Relaxed structures: Pm-3n Nb3Ge(110) on I23 Bi12SiO20(110)

2 cells of Nb3Ge(110) on 1 of Bi12SiO20(110), with [1-1-1] along [1-1-1]; the film is strained by −1.9% and −1.9% in the plane and +1.7% along its normal. The learned potential PET-MAD placed the film on the substrate, for up to three pairs of terminations. DFT then relaxed up to 6 Å on each side of the interface, with the rest of the substrate held and the rest of the film rigid, and the same atoms of each slab alone.

The interface (36 Bi, 16 Ge, 48 Nb, 60 O and 3 Si atoms), relaxed in r2SCAN+rVV10:
163
Lattice="8.7209 0 0 -2.907 8.2222 0 0 0 50.4" pbc="T T F"
Bi 3.47 3.193 7.151
O 1.594 1.888 7.444
O 2.06 4.567 7.75
O 1.916 7.924 7.833
O -1.049 3.575 7.968
Bi 2.667 0.115 8.301
Bi 6.585 5.397 8.346
O 4.858 4.258 8.495
O 3.645 1.928 8.94
Bi 0.708 3.273 8.957
Bi 2.714 6.467 9.071
O 5.262 7.287 9.209
Bi 5.87 1.79 9.435
O 0.634 5.914 9.592
O 1.657 0.064 10.362
O 6.916 5.017 10.431
O 8.099 1.466 10.471
O 2.391 8.221 10.531
Si 5.796 8.161 10.464
O 5.286 2.652 11.304
Bi -0.099 6.056 11.526
Bi 5.056 4.82 11.6
Bi 2.805 1.995 11.833
O 5.399 7.436 11.883
O 0.613 4.079 12.1
O 2.278 6.166 12.347
Bi 2.863 8.155 12.643
Bi -0.752 2.686 12.849
O 3.639 0.459 12.996
O 3.534 3.505 13.235
O 6.441 4.747 13.184
O 1.147 1.623 13.288
Bi -1.986 7.75 13.989
Bi 2.155 4.822 14.087
O 7.941 0.389 14.841
O 4.054 5.734 14.789
O -0.579 3.543 14.892
O 2.127 7.695 15.08
Bi 5.69 4.297 15.228
Bi 3.827 1.306 15.434
O 2.127 0.138 15.754
O 6.546 6.062 15.942
O 2.357 3.333 16.251
Bi 3.828 7.388 16.252
Bi -0.044 2.27 16.458
Bi -0.044 6.019 16.574
O 6.546 1.701 16.737
O 4.054 0.866 17.599
O -0.535 4.111 17.599
Si 2.907 4.111 17.599
O 4.557 4.111 17.599
O 2.357 5.667 17.599
O -0.579 6.739 18.46
Bi 5.69 1.965 18.623
Bi 2.155 0.715 18.739
O 2.357 3.333 18.946
Bi 5.69 6.071 18.945
O 3.534 8.193 19.255
O -0.579 2.051 19.443
Bi -0.044 4.044 19.763
Bi 2.155 6.797 19.97
O 6.546 4.57 20.117
O 3.534 0.635 20.305
O 4.054 5.734 20.409
O -2.28 7.616 20.356
Bi 3.828 3.639 21.11
Bi 7.969 0.711 21.208
O 1.147 1.623 21.909
O 2.127 4.5 21.962
O 2.328 7.654 22.013
O -0.78 3.584 22.201
Bi 2.783 0.186 22.348
Bi 6.734 5.417 22.554
O 4.995 4.294 22.825
O 3.604 1.989 22.992
O 5.522 7.424 23.165
Bi 2.802 6.114 23.408
Bi 0.777 3.1 23.488
Bi 5.542 2.247 23.874
O 0.724 5.776 23.864
O 8.079 1.548 24.334
Si 0.024 0.067 24.517
O 1.647 0.222 24.732
O 6.913 5.002 24.749
O 4.713 0.592 25.264
O 4.415 3.293 25.356
O 5.065 7.511 25.745
Bi 0.238 5.935 25.898
Bi 3.05 1.715 26.136
O 2.427 6.246 26.067
Bi 5.417 5.011 26.252
O 0.484 3.918 26.406
Bi 3.24 8.046 26.858
Bi 7.562 2.962 27.586
O 4.492 1.61 27.847
O 1.732 0.739 28.132
O 5.935 6.484 28.268
Bi 2.704 4.461 28.605
O 0.355 6.258 29.122
Nb -1.27 7.301 29.052
Nb 4.686 2.418 29.554
Nb 1.481 2.011 29.664
Nb 4.628 6.316 29.759
Nb 7.602 2.672 30.596
Nb 0.305 4.683 30.61
Nb 1.798 6.815 30.611
Nb 6.303 0.478 30.813
Nb -2.428 8.137 31.409
Nb 3.202 1.081 31.49
Nb 3.353 4.072 31.488
Nb 6.127 5.13 31.529
Ge 1.066 2.589 32.437
Ge 5.456 2.549 32.472
Ge 4.001 6.632 32.506
Ge -0.348 6.661 32.552
Nb 1.825 5.116 33.328
Nb 1.827 8.207 33.348
Nb 7.646 1.013 33.358
Nb -1.083 4.111 33.356
Nb 1.851 0.527 34.269
Nb 3.273 2.538 34.27
Nb 4.758 4.614 34.255
Nb 6.21 6.666 34.298
Nb 6.209 2.047 35.196
Nb 0.407 3.068 35.191
Nb 0.395 6.158 35.196
Nb 3.314 7.179 35.191
Ge 4.036 0.502 36.129
Ge 8.395 0.502 36.128
Ge 2.581 4.613 36.128
Ge 6.943 4.613 36.129
Nb 1.849 2.051 37.062
Nb 4.767 3.069 37.062
Nb 4.756 6.162 37.062
Nb -1.047 7.18 37.062
Nb 6.215 0.507 37.974
Nb 7.671 2.56 37.973
Nb 0.401 4.618 37.974
Nb 1.857 6.671 37.973
Nb 3.312 1.015 38.895
Nb 3.3 4.105 38.897
Nb 6.219 5.126 38.895
Nb -2.514 8.216 38.897
Ge 1.14 2.551 39.798
Ge 5.472 2.571 39.797
Ge -0.342 6.682 39.797
Ge 4.047 6.662 39.798
Nb 7.593 1.069 40.737
Nb -0.981 4.052 40.736
Nb 1.779 5.181 40.737
Nb 1.926 8.163 40.736
Nb 1.853 0.511 41.644
Nb 3.31 2.564 41.649
Nb 4.76 4.622 41.644
Nb 6.217 6.675 41.649
Nb 0.5 3.014 42.65
Nb 3.407 7.125 42.65
Nb 6.12 2.12 42.651
Nb 0.306 6.231 42.651
Ge 4.073 0.483 43.264
Ge 8.359 0.54 43.268
Ge 6.98 4.594 43.264
Ge 2.545 4.651 43.268

The strained slab of Pm-3n Nb3Ge(110) alone (16 Ge and 48 Nb atoms), relaxed in r2SCAN+rVV10:
64
Lattice="8.7209 0 0 -2.907 8.2222 0 0 0 26.88" pbc="T T F"
Nb 1.655 2.139 6.733
Nb 4.959 2.894 6.73
Nb 4.565 6.25 6.734
Nb -0.86 6.997 6.729
Nb 6.224 0.467 7.649
Nb 7.662 2.53 7.641
Nb 0.406 4.577 7.644
Nb 1.848 6.637 7.648
Nb 3.265 1.011 8.269
Nb 3.348 4.034 8.27
Nb 6.174 5.12 8.274
Nb -2.463 8.148 8.27
Ge 1.139 2.513 9.402
Ge 5.473 2.533 9.403
Ge -0.342 6.644 9.403
Ge 4.049 6.623 9.403
Nb 7.661 0.988 10.271
Nb -1.048 4.06 10.274
Nb 1.846 5.097 10.271
Nb 1.858 8.172 10.271
Nb 1.854 0.469 11.169
Nb 3.306 2.524 11.169
Nb 4.76 4.58 11.169
Nb 6.212 6.636 11.17
Nb 6.206 2.013 12.097
Nb 0.405 3.034 12.092
Nb 0.393 6.124 12.097
Nb 3.312 7.146 12.092
Ge 4.033 0.468 13.03
Ge 8.393 0.469 13.028
Ge 2.579 4.58 13.028
Ge 6.94 4.579 13.03
Nb 1.847 2.017 13.963
Nb 4.764 3.035 13.963
Nb 4.754 6.128 13.963
Nb -1.05 7.146 13.963
Nb 6.213 0.474 14.875
Nb 7.668 2.527 14.873
Nb 0.399 4.585 14.875
Nb 1.854 6.638 14.873
Nb 3.31 0.981 15.796
Nb 3.298 4.072 15.797
Nb 6.217 5.093 15.796
Nb -2.516 8.183 15.797
Ge 1.137 2.517 16.699
Ge 5.47 2.537 16.698
Ge -0.344 6.648 16.698
Ge 4.044 6.628 16.699
Nb 7.59 1.036 17.638
Nb -0.983 4.019 17.636
Nb 1.776 5.147 17.638
Nb 1.924 8.13 17.636
Nb 1.85 0.477 18.545
Nb 3.308 2.531 18.55
Nb 4.757 4.588 18.545
Nb 6.215 6.642 18.55
Nb 6.118 2.086 19.552
Nb 0.497 2.98 19.551
Nb 0.304 6.197 19.552
Nb 3.404 7.091 19.551
Ge 4.07 0.449 20.165
Ge 8.357 0.507 20.169
Ge 2.543 4.618 20.169
Ge 6.977 4.56 20.165

The interface (36 Bi, 16 Ge, 48 Nb, 60 O and 3 Si atoms), relaxed in r2SCAN+rVV10:
163
Lattice="8.7209 0 0 -2.907 8.2222 0 0 0 50.4" pbc="T T F"
Bi 3.47 3.193 7.08
O 1.594 1.888 7.373
O 2.06 4.567 7.679
O 1.916 7.924 7.763
O -1.049 3.575 7.898
Bi 2.667 0.115 8.23
Bi 6.585 5.397 8.275
O 4.858 4.258 8.424
O 3.645 1.928 8.87
Bi 0.708 3.273 8.886
Bi 2.714 6.467 9.001
O 5.262 7.287 9.138
Bi 5.87 1.79 9.364
O 0.634 5.914 9.522
O 1.657 0.064 10.291
O 8.099 1.466 10.4
O 6.916 5.017 10.36
Si 5.796 8.161 10.393
O 2.391 8.221 10.46
O 5.286 2.652 11.234
Bi 5.056 4.82 11.53
Bi -0.099 6.056 11.455
Bi 2.805 1.995 11.762
O 5.399 7.436 11.813
O 0.613 4.079 12.029
O 2.278 6.166 12.277
Bi 2.863 8.155 12.572
Bi -0.752 2.686 12.778
O 3.639 0.459 12.926
O 6.441 4.747 13.114
O 1.147 1.623 13.218
O 3.534 3.505 13.165
Bi -1.986 7.75 13.919
Bi 2.155 4.822 14.017
O 4.054 5.734 14.718
O 7.941 0.389 14.771
O -0.579 3.543 14.822
O 2.127 7.695 15.01
Bi 5.69 4.297 15.157
Bi 3.827 1.306 15.363
O 2.127 0.138 15.683
O 6.546 6.062 15.871
O 2.357 3.333 16.181
Bi 3.828 7.388 16.181
Bi -0.044 2.27 16.388
Bi -0.044 6.019 16.504
O 6.546 1.701 16.666
O 4.054 0.866 17.528
O -0.535 4.111 17.528
Si 2.907 4.111 17.528
O 4.557 4.111 17.528
O 2.357 5.667 17.528
O -0.579 6.739 18.39
Bi 5.69 1.965 18.552
Bi 2.155 0.715 18.668
O 2.357 3.333 18.875
Bi 5.69 6.071 18.875
O 3.534 8.193 19.185
O -0.579 2.051 19.373
Bi -0.044 4.044 19.693
Bi 2.155 6.797 19.899
O 6.546 4.57 20.046
O 3.534 0.635 20.234
O 4.054 5.734 20.338
O -2.28 7.616 20.285
Bi 3.828 3.639 21.039
Bi 7.969 0.711 21.137
O 1.147 1.623 21.838
O 2.127 4.5 21.891
O 2.328 7.654 21.942
O -0.78 3.584 22.13
Bi 2.783 0.186 22.278
Bi 6.734 5.417 22.484
O 5.017 4.261 22.789
O 3.619 1.959 23.005
O 5.414 7.53 23.211
Bi 0.945 3.29 23.281
Bi 2.83 6.349 23.506
Bi 5.713 1.925 23.596
O 0.714 5.769 23.676
O 5.258 0.038 24.622
Si -2.858 8.193 24.636
O 8.121 1.502 24.737
O 6.867 5.041 24.706
O 1.678 0.086 24.756
O 5.284 2.647 25.518
Bi 0.03 5.968 25.666
O 5.165 7.322 25.844
O 0.439 3.893 26.032
Bi 5.116 4.794 25.953
O 2.315 6.044 26.065
Bi 2.864 1.868 26.169
Bi 3.091 7.843 26.677
Bi -0.846 2.479 26.77
O 1.107 1.495 27.465
O 3.937 0.724 27.61
O 3.358 3.477 27.633
O 6.393 4.251 27.603
Bi -0.165 6.303 28.866
Ge 4.238 6.323 29.149
Ge 1.226 2.135 29.215
Nb 3.32 3.873 29.444
Nb 3.837 0.66 29.598
Nb 6.382 4.475 29.553
Nb -2.495 7.872 29.84
Nb 6.411 0.104 30.824
Nb 7.794 2.16 30.799
Nb 0.528 4.193 30.766
Nb 2.047 6.275 30.779
Nb 4.899 2.684 31.478
Nb 2.129 1.543 31.584
Nb 5.06 5.745 31.64
Nb -0.929 6.815 31.64
Ge 2.78 4.181 32.517
Ge 4.232 0.097 32.588
Ge 8.581 0.121 32.604
Ge 7.118 4.196 32.601
Nb 0.596 2.67 33.434
Nb 3.502 6.756 33.437
Nb 6.373 1.645 33.471
Nb 0.574 5.743 33.456
Nb 2.053 0.09 34.38
Nb 3.503 2.16 34.367
Nb 4.935 4.18 34.371
Nb 6.402 6.251 34.387
Nb 7.867 0.591 35.304
Nb -0.864 3.684 35.3
Nb 2.053 4.702 35.304
Nb 2.043 7.795 35.3
Ge 1.321 2.139 36.237
Ge 5.682 2.138 36.236
Ge -0.132 6.249 36.236
Ge 4.227 6.25 36.237
Nb 3.51 0.593 37.171
Nb 3.497 3.683 37.171
Nb 6.417 4.705 37.171
Nb -2.317 7.795 37.171
Nb 6.411 0.083 38.065
Nb 7.864 2.136 38.065
Nb 0.598 4.194 38.065
Nb 2.05 6.247 38.065
Nb 2.026 1.64 39.02
Nb 4.95 2.651 38.998
Nb 4.933 5.751 39.02
Nb -0.863 6.762 38.998
Ge 4.233 0.077 39.87
Ge 8.601 0.073 39.858
Ge 2.787 4.184 39.858
Ge 7.141 4.188 39.87
Nb 6.473 1.577 40.81
Nb 0.659 5.689 40.81
Nb 0.551 2.686 40.971
Nb 3.458 6.798 40.971
Nb 2.069 0.059 41.698
Nb 3.53 2.135 41.708
Nb 4.976 4.17 41.698
Nb 6.436 6.247 41.708
Nb 7.929 0.558 42.59
Nb 2.115 4.669 42.59
Nb -1.032 3.805 42.67
Nb 1.875 7.917 42.67
Ge 5.754 2.092 43.357
Ge -0.06 6.203 43.357

The strained slab of Pm-3n Nb3Ge(110) alone (16 Ge and 48 Nb atoms), relaxed in r2SCAN+rVV10:
64
Lattice="8.7209 0 0 -2.907 8.2222 0 0 0 28" pbc="T T F"
Ge 1.265 2.069 6.822
Ge 4.172 6.18 6.822
Nb 3.2 3.784 7.522
Nb -2.614 7.895 7.522
Nb 3.432 0.539 7.604
Nb 6.339 4.649 7.604
Nb 6.347 0.025 8.549
Nb 7.789 2.07 8.545
Nb 0.533 4.136 8.549
Nb 1.975 6.181 8.545
Nb 4.832 2.628 9.251
Nb -0.982 6.739 9.251
Nb 2.029 1.527 9.389
Nb 4.936 5.638 9.389
Ge 4.159 0.022 10.343
Ge 8.527 0.016 10.322
Ge 2.714 4.127 10.322
Ge 7.066 4.133 10.343
Nb 6.337 1.565 11.201
Nb 0.521 2.594 11.236
Nb 0.523 5.676 11.201
Nb 3.428 6.705 11.236
Nb 1.982 0.007 12.136
Nb 3.447 2.078 12.136
Nb 4.889 4.119 12.135
Nb 6.354 6.189 12.136
Nb 7.812 0.519 13.064
Nb -0.919 3.612 13.059
Nb 1.998 4.63 13.064
Nb 1.988 7.723 13.059
Ge 1.266 2.066 13.997
Ge 5.627 2.065 13.996
Ge -0.187 6.176 13.996
Ge 4.173 6.177 13.997
Nb 3.455 0.521 14.93
Nb 3.443 3.611 14.93
Nb 6.362 4.632 14.93
Nb -2.371 7.722 14.93
Nb 6.357 0.011 15.824
Nb 7.81 2.064 15.824
Nb 0.543 4.122 15.824
Nb 1.996 6.175 15.824
Nb 1.971 1.568 16.78
Nb 4.896 2.579 16.757
Nb 4.878 5.679 16.78
Nb -0.918 6.69 16.757
Ge 4.179 0.005 17.63
Ge 8.546 0.001 17.618
Ge 2.732 4.112 17.618
Ge 7.086 4.116 17.63
Nb 6.419 1.505 18.57
Nb 0.605 5.616 18.57
Nb 0.496 2.614 18.73
Nb 3.404 6.725 18.73
Nb 3.475 2.063 19.467
Nb 4.921 4.098 19.458
Nb 6.382 6.174 19.467
Nb -0.893 8.209 19.458
Nb 7.874 0.485 20.349
Nb 2.06 4.597 20.349
Nb -1.087 3.733 20.429
Nb 1.82 7.844 20.429
Ge 5.699 2.02 21.117
Ge -0.115 6.131 21.117
